Relaxed point defects in AlGa3N4 (Pmn21)

Each is one defect in a periodic cell, named by the atoms that it adds and removes. Nearby atoms may have rearranged, and its site needn't be the most stable one. Unless it was free, the lattice is the bulk crystal's, which may come from another functional.

F in place of one N atom (Al8FGa24N31, charge +2), loosely relaxed in r2SCAN:
64
Lattice="6.3245 5.4768 -5.1396 6.3245 -5.4768 -5.1396 -6.3245 5.4768 -5.1396" pbc="T T T"
N 6.322 4.556 -13.53
Ga 4.731 3.681 -12.845
Ga 7.913 3.681 -12.845
N 3.162 0.924 -10.959
N 9.483 0.924 -10.959
N 3.163 6.403 -10.964
N 6.323 0.863 -10.892
N 1.548 3.67 -10.881
N 4.778 3.669 -10.892
N 7.867 3.669 -10.892
N 1.544 9.153 -10.891
Ga 1.575 1.813 -10.292
Ga 4.724 1.832 -10.262
Ga 7.922 1.832 -10.261
Ga 3.169 4.581 -10.293
Al 6.323 4.561 -10.284
Ga 1.586 7.308 -10.295
F -0.005 4.541 -8.504
N 6.323 -0.921 -8.39
N 6.322 4.569 -8.4
N 3.166 -0.87 -8.323
N 9.478 -0.869 -8.323
N -1.617 1.795 -8.329
N 1.613 1.794 -8.329
N 4.704 1.811 -8.315
N 7.941 1.811 -8.314
N 3.161 4.621 -8.331
N -1.625 7.281 -8.332
N 1.622 7.281 -8.331
Ga 4.737 -1.832 -7.72
Ga 7.909 -1.832 -7.721
Ga -0.002 0.892 -7.692
Al 3.177 0.897 -7.708
Ga 6.322 0.913 -7.721
Al 9.469 0.898 -7.708
Ga 4.773 3.658 -7.705
Ga 7.872 3.659 -7.704
Al -3.168 6.399 -7.7
Al 3.164 6.398 -7.699
Ga -1.804 3.53 -7.623
Ga 1.803 3.528 -7.622
Ga -0.002 6.645 -7.621
N 3.159 0.926 -5.824
N -1.542 3.675 -5.754
N 1.539 3.675 -5.753
N 4.777 3.675 -5.752
N 6.323 -4.611 -5.749
N 4.772 -1.807 -5.742
N -0.001 0.865 -5.748
N 6.323 0.871 -5.743
Al 6.323 -0.915 -5.326
Ga 4.746 -3.663 -5.153
Ga 3.152 -0.896 -5.153
Ga 4.735 1.832 -5.155
Ga -1.577 1.804 -5.122
Ga 1.574 1.804 -5.122
Ga -3.179 4.589 -5.128
Al -0.002 4.563 -5.137
Ga 3.176 4.589 -5.128
Al 6.322 4.565 -5.138
N 3.159 -0.855 -3.191
N -1.623 1.804 -3.176
N 1.618 1.804 -3.177
Ga -0.002 0.907 -2.563

F in place of one N atom (Al8FGa24N31), loosely relaxed in r2SCAN:
64
Lattice="6.3245 5.4768 -5.1396 6.3245 -5.4768 -5.1396 -6.3245 5.4768 -5.1396" pbc="T T T"
N 6.318 4.458 -13.622
Ga 4.735 3.624 -12.85
Ga 7.905 3.621 -12.842
Al 3.197 6.398 -12.806
N 3.147 0.92 -10.956
N 9.5 0.904 -10.954
N 6.321 0.882 -10.88
N 4.756 3.609 -10.883
N 7.911 3.572 -10.874
N 1.55 3.72 -10.872
N 3.289 6.439 -10.92
N 1.555 9.131 -10.907
Ga 4.719 1.772 -10.254
Ga 1.598 1.862 -10.318
Al -0.001 4.584 -10.254
Ga 3.191 4.606 -10.267
Ga 1.627 7.291 -10.274
Ga 7.931 1.754 -10.247
Al 6.338 4.306 -10.247
N 6.321 -0.907 -8.382
N -0.003 4.558 -8.375
N 6.324 4.55 -8.402
N 9.504 -0.852 -8.299
N 3.134 -0.849 -8.295
N -1.616 1.821 -8.336
N 1.61 1.824 -8.342
N 4.686 1.789 -8.294
N 7.957 1.785 -8.288
N 3.16 4.614 -8.32
N -1.628 7.263 -8.319
N 1.619 7.261 -8.319
Ga -0.002 0.852 -8.084
Ga 4.732 -1.789 -7.684
Ga 7.908 -1.79 -7.685
Al 3.12 0.926 -7.667
Ga 6.321 0.905 -7.682
Ga 4.717 3.645 -7.71
Ga 7.928 3.643 -7.706
Ga -1.582 3.67 -7.681
Ga 1.576 3.67 -7.686
Al -3.167 6.39 -7.7
Ga -0.005 6.382 -7.7
Al 3.159 6.389 -7.697
F 0.154 0.168 -6.245
N 3.026 0.962 -5.778
N 4.763 3.65 -5.771
N 6.322 -4.621 -5.714
N 4.775 -1.76 -5.73
N 6.321 0.879 -5.731
N -1.573 3.761 -5.74
N 1.558 3.755 -5.743
Ga 4.719 -3.619 -5.18
Al 6.32 4.502 -5.203
Ga 3.134 -0.877 -5.127
Ga 4.69 1.811 -5.135
Ga -1.364 1.924 -5.056
Ga 1.354 1.923 -5.059
Ga -3.189 4.586 -5.118
Al -0.008 4.59 -5.131
Ga 3.181 4.575 -5.121
N 3.159 -0.863 -3.178
N -1.638 1.835 -3.083
N 1.624 1.831 -3.092
Ga -0.008 0.922 -2.557

F in place of one N atom (Al8FGa24N31, charge +1, atomic moments summing to 0.6 μB), loosely relaxed in r2SCAN:
64
Lattice="6.3245 5.4768 -5.1396 6.3245 -5.4768 -5.1396 -6.3245 5.4768 -5.1396" pbc="T T T"
N 6.324 4.559 -13.526
Ga 4.746 3.664 -12.837
Ga 7.902 3.667 -12.837
N 3.168 0.919 -10.957
N 9.48 0.918 -10.958
N 3.156 6.399 -10.955
N 1.574 3.647 -10.932
N 4.779 3.676 -10.883
N 7.869 3.676 -10.882
N 1.541 9.144 -10.885
N 6.324 0.902 -10.802
Ga 1.585 1.81 -10.283
Ga 3.163 4.575 -10.295
Al 6.324 4.559 -10.275
Ga 1.576 7.295 -10.266
Al -0.001 10.035 -10.27
Ga 4.726 1.841 -10.249
Ga 7.922 1.841 -10.249
F -0.008 4.07 -8.753
N 6.325 -0.933 -8.385
N 6.324 4.558 -8.388
N 3.158 -0.865 -8.325
N 9.49 -0.868 -8.325
N -1.629 1.792 -8.318
N 1.626 1.794 -8.317
N 4.699 1.81 -8.299
N 7.949 1.81 -8.299
N 3.159 4.616 -8.331
N -1.613 7.292 -8.31
N 1.616 7.295 -8.312
Ga 4.723 -1.845 -7.749
Ga 7.925 -1.846 -7.748
Ga -0.001 0.897 -7.701
Al 3.173 0.9 -7.698
Ga 6.324 0.909 -7.727
Al 9.474 0.897 -7.699
Ga 4.759 3.655 -7.697
Ga 7.888 3.655 -7.697
Al -3.149 6.395 -7.701
Al 3.149 6.395 -7.702
Ga -1.734 3.572 -7.636
Ga 1.73 3.578 -7.635
Ga 0.003 6.45 -7.605
N 4.748 -1.83 -5.794
N 0 0.861 -5.751
N 3.168 0.923 -5.815
N 6.324 -4.615 -5.741
N 6.324 0.846 -5.745
N -1.542 3.665 -5.736
N 1.542 3.665 -5.734
N 4.782 3.666 -5.745
Al 6.323 -0.964 -5.397
Ga 3.16 -0.902 -5.156
Ga 4.739 -3.667 -5.145
Ga -1.579 1.798 -5.126
Ga 1.579 1.797 -5.125
Ga 4.748 1.819 -5.125
Ga -3.179 4.582 -5.128
Al 0 4.579 -5.139
Ga 3.178 4.582 -5.127
N 3.165 -0.862 -3.191
N -1.622 1.784 -3.182
N 1.622 1.783 -3.181
Ga -0.001 0.899 -2.557
